Relaxed structures: Fm-3m Au(111) on R-3m RbSmSe2(0001)

9 cells of Au(111) on 4 of RbSmSe2(0001), with [1-10] along [1-210]; the film is strained by −1.7% and −1.7% in the plane and +2.3% along its normal. The learned potential PET-MAD placed the film on the substrate, for up to three pairs of terminations. DFT then relaxed up to 6 Å on each side of the interface, with the rest of the substrate held and the rest of the film rigid, and the same atoms of each slab alone.

The interface (Au45Rb12Se24Sm12), relaxed in r2SCAN+rVV10:
93
Lattice="-8.578 0 0 4.289 -7.4287 0 0 0 50.4" pbc="T T F"
Rb -2.167 -3.732 7.192
Rb -4.311 -0.018 7.192
Se -4.293 -4.956 9.29
Se 0.001 -4.953 9.273
Se -6.437 -1.242 9.29
Se -2.143 -1.238 9.273
Sm -2.167 -6.205 10.816
Sm 2.164 -6.183 10.787
Sm -4.311 -2.49 10.816
Sm 0.02 -2.468 10.787
Se -2.144 -3.714 12.337
Se 2.144 -3.714 12.337
Se -4.289 0 12.337
Se 0 0 12.337
Rb -4.289 -4.952 14.699
Rb 0 -4.952 14.699
Rb -6.434 -1.238 14.699
Rb -2.145 -1.238 14.699
Se -2.144 -6.191 17.062
Se 2.144 -6.191 17.062
Se -4.289 -2.476 17.062
Se 0 -2.476 17.062
Sm -2.144 -3.714 18.654
Sm 2.144 -3.714 18.654
Sm -4.289 0 18.654
Sm 0 0 18.654
Se -4.289 -4.952 20.246
Se 0 -4.952 20.246
Se -6.434 -1.238 20.246
Se -2.145 -1.238 20.246
Rb -2.144 -6.191 22.608
Rb 2.144 -6.191 22.608
Rb -4.289 -2.476 22.608
Rb 0 -2.476 22.608
Se -4.277 -7.417 24.926
Se -6.421 -3.704 24.926
Se -2.154 -3.719 24.928
Se -4.296 -0.002 24.926
Sm 0.012 -4.939 26.521
Sm -2.132 -1.224 26.52
Sm -4.31 -4.956 26.559
Sm -6.45 -1.239 26.554
Se -2.145 -6.178 28.077
Se 2.133 -6.193 28.069
Se -4.287 -2.468 28.076
Se -0.004 -2.473 28.061
Rb -2.123 -3.684 30.285
Rb -4.311 0 30.286
Au -4.359 -6.977 33.388
Au -1.507 -6.975 33.43
Au 1.37 -6.97 33.442
Au -5.791 -4.496 33.382
Au -0.07 -4.501 33.394
Au -7.217 -2.024 33.379
Au -4.357 -2.025 33.402
Au -1.497 -2.019 33.419
Au -2.94 -4.51 33.467
Au -2.876 -6.182 35.883
Au -0.013 -6.174 35.876
Au 2.85 -6.173 35.864
Au -4.31 -3.697 35.877
Au -1.439 -3.699 35.875
Au 1.415 -3.699 35.852
Au -5.734 -1.227 35.864
Au -2.874 -1.225 35.875
Au -0.011 -1.224 35.858
Au -4.214 -5.397 38.287
Au -1.354 -5.397 38.287
Au 1.505 -5.397 38.287
Au -5.643 -2.921 38.287
Au -2.784 -2.921 38.287
Au 0.075 -2.921 38.287
Au -7.073 -0.445 38.287
Au -4.214 -0.445 38.287
Au -1.354 -0.445 38.287
Au -4.212 -7.051 40.719
Au -1.353 -7.051 40.719
Au 1.506 -7.051 40.719
Au -5.642 -4.574 40.719
Au -2.783 -4.574 40.719
Au 0.077 -4.574 40.719
Au -7.072 -2.098 40.719
Au -4.212 -2.098 40.719
Au -1.353 -2.098 40.719
Au -2.781 -6.221 43.213
Au 0.079 -6.221 43.213
Au 2.938 -6.221 43.213
Au -4.21 -3.745 43.213
Au -1.351 -3.745 43.213
Au 1.508 -3.745 43.213
Au -5.64 -1.269 43.213
Au -2.781 -1.269 43.213
Au 0.079 -1.269 43.213

The strained slab of Fm-3m Au(111) alone (Au45), relaxed in r2SCAN+rVV10:
45
Lattice="-8.578 0 0 4.289 -7.4287 0 0 0 23.04" pbc="T T F"
Au -4.381 -6.949 6.663
Au -1.522 -6.949 6.663
Au 1.338 -6.949 6.663
Au -5.811 -4.473 6.663
Au -2.951 -4.473 6.663
Au -0.092 -4.473 6.663
Au -7.24 -1.996 6.663
Au -4.381 -1.996 6.663
Au -1.522 -1.997 6.663
Au -2.933 -6.129 9.108
Au -0.073 -6.128 9.108
Au 2.786 -6.128 9.108
Au -4.362 -3.652 9.108
Au -1.503 -3.652 9.108
Au 1.356 -3.652 9.108
Au -5.792 -1.176 9.108
Au -2.933 -1.176 9.108
Au -0.074 -1.176 9.108
Au -4.318 -5.323 11.523
Au -1.459 -5.323 11.523
Au 1.401 -5.323 11.523
Au -5.748 -2.847 11.523
Au -2.888 -2.847 11.523
Au -0.029 -2.847 11.523
Au -7.177 -0.37 11.523
Au -4.318 -0.37 11.523
Au -1.459 -0.37 11.523
Au -4.316 -6.976 13.954
Au -1.457 -6.976 13.954
Au 1.402 -6.976 13.954
Au -5.746 -4.5 13.954
Au -2.887 -4.5 13.954
Au -0.027 -4.5 13.954
Au -7.176 -2.024 13.954
Au -4.316 -2.024 13.954
Au -1.457 -2.024 13.954
Au -2.885 -6.147 16.448
Au -0.026 -6.147 16.448
Au 2.834 -6.147 16.448
Au -4.315 -3.671 16.448
Au -1.455 -3.671 16.448
Au 1.404 -3.671 16.448
Au -5.744 -1.195 16.448
Au -2.885 -1.195 16.448
Au -0.026 -1.195 16.448
